Relaxed structures: P63/mmc Ti2GaN(0001) on Fm-3m Cu(110)

5 cells of Ti2GaN(0001) on 4 of Cu(110), with [1-100] along [1-10]; the film is strained by −2.6% and −4.6% in the plane and +2.1% along its normal. The learned potential PET-MAD placed the film on the substrate, for up to three pairs of terminations. DFT then relaxed up to 6 Å on each side of the interface, with the rest of the substrate held and the rest of the film rigid, and the same atoms of each slab alone.

The interface (40 Cu, 10 Ga, 10 N and 20 Ti atoms), relaxed in r2SCAN+rVV10:
80
Lattice="-5.0479 0 0 -2.5239 -7.1388 0 0 0 38.4" pbc="T T F"
Cu -6.306 -5.356 7.019
Cu -3.782 -5.356 7.019
Cu -3.782 -1.787 7.019
Cu -1.258 -1.787 7.019
Cu -5.044 -3.571 8.154
Cu -2.52 -3.571 8.154
Cu -5.044 -0.002 8.154
Cu -2.52 -0.002 8.154
Cu -6.305 -5.354 9.452
Cu -3.781 -5.354 9.452
Cu -3.781 -1.784 9.452
Cu -1.257 -1.784 9.452
Cu -5.046 -3.57 10.687
Cu -2.523 -3.57 10.687
Cu -5.046 0 10.687
Cu -2.523 0 10.687
Cu -6.31 -5.354 11.925
Cu -3.786 -5.354 11.925
Cu -3.786 -1.785 11.925
Cu -1.262 -1.785 11.925
Cu -5.049 -7.138 13.196
Cu -2.525 -7.136 13.193
Cu -5.05 -3.57 13.195
Cu -2.525 -3.572 13.195
Cu -3.788 -5.353 14.45
Cu -6.312 -5.355 14.483
Cu -3.789 -1.777 14.463
Cu -1.263 -1.792 14.46
Cu -5.043 -7.138 15.701
Cu -5.044 -3.574 15.702
Cu -2.533 -3.567 15.692
Cu -0.012 0 15.693
Cu -6.32 -5.359 17.047
Cu -3.781 -5.351 16.993
Cu -3.79 -1.756 17.011
Cu -1.262 -1.813 17.004
Cu -5.023 -7.13 18.165
Cu -5.031 -3.584 18.164
Cu -2.542 -3.546 18.154
Cu -0.024 -0.02 18.153
Ti -3.81 -5.405 20.072
Ti -3.825 -2.534 20.178
Ti -1.3 -1.147 20.161
Ti -6.351 -6.831 20.277
Ti -6.352 -3.994 20.269
N -3.002 -6.839 21.381
N -5.486 -5.41 21.391
N -2.999 -3.98 21.384
N -5.505 -2.557 21.392
N -2.975 -1.125 21.392
Ti -4.651 -6.831 22.561
Ti -2.152 -5.408 22.578
Ti -4.652 -3.986 22.563
Ti -2.143 -2.547 22.574
Ti -4.667 -1.129 22.574
Ga -6.338 -6.84 24.772
Ga -3.814 -5.412 24.772
Ga -6.338 -3.985 24.772
Ga -3.814 -2.557 24.772
Ga -1.29 -1.129 24.772
Ti -4.658 -6.84 26.939
Ti -2.134 -5.412 26.939
Ti -4.658 -3.985 26.939
Ti -2.134 -2.557 26.939
Ti -4.658 -1.129 26.939
N -2.979 -6.84 28.132
N -5.503 -5.412 28.132
N -2.979 -3.984 28.132
N -5.503 -2.557 28.132
N -2.979 -1.129 28.132
Ti -6.348 -6.84 29.317
Ti -3.825 -5.412 29.317
Ti -6.348 -3.985 29.317
Ti -3.825 -2.557 29.317
Ti -1.301 -1.129 29.317
Ga -4.659 -6.84 31.51
Ga -2.135 -5.412 31.51
Ga -4.659 -3.984 31.51
Ga -2.135 -2.556 31.51
Ga -4.659 -1.129 31.51

The strained slab of P63/mmc Ti2GaN(0001) alone (10 Ga, 10 N and 20 Ti atoms), relaxed in r2SCAN+rVV10:
40
Lattice="-5.0479 0 0 -2.5239 -7.1388 0 0 0 25.6" pbc="T T F"
Ti -6.357 -6.834 7.153
Ti -3.833 -5.406 7.153
Ti -6.357 -3.978 7.153
Ti -3.833 -2.55 7.153
Ti -1.309 -1.123 7.153
N -2.982 -6.835 8.325
N -5.506 -5.408 8.325
N -2.982 -3.98 8.325
N -5.506 -2.552 8.325
N -2.982 -1.124 8.325
Ti -4.657 -6.836 9.508
Ti -2.134 -5.409 9.508
Ti -4.657 -3.981 9.508
Ti -2.134 -2.553 9.508
Ti -4.657 -1.125 9.508
Ga -6.337 -6.839 11.711
Ga -3.813 -5.411 11.711
Ga -6.337 -3.983 11.711
Ga -3.813 -2.555 11.711
Ga -1.289 -1.128 11.711
Ti -4.656 -6.838 13.877
Ti -2.132 -5.411 13.877
Ti -4.656 -3.983 13.877
Ti -2.132 -2.555 13.877
Ti -4.656 -1.127 13.877
N -2.978 -6.838 15.07
N -5.502 -5.41 15.07
N -2.978 -3.983 15.07
N -5.502 -2.555 15.07
N -2.978 -1.127 15.07
Ti -6.347 -6.839 16.256
Ti -3.823 -5.411 16.256
Ti -6.347 -3.983 16.256
Ti -3.823 -2.555 16.256
Ti -1.299 -1.128 16.256
Ga -4.657 -6.838 18.449
Ga -2.133 -5.41 18.449
Ga -4.657 -3.982 18.449
Ga -2.133 -2.555 18.449
Ga -4.657 -1.127 18.449
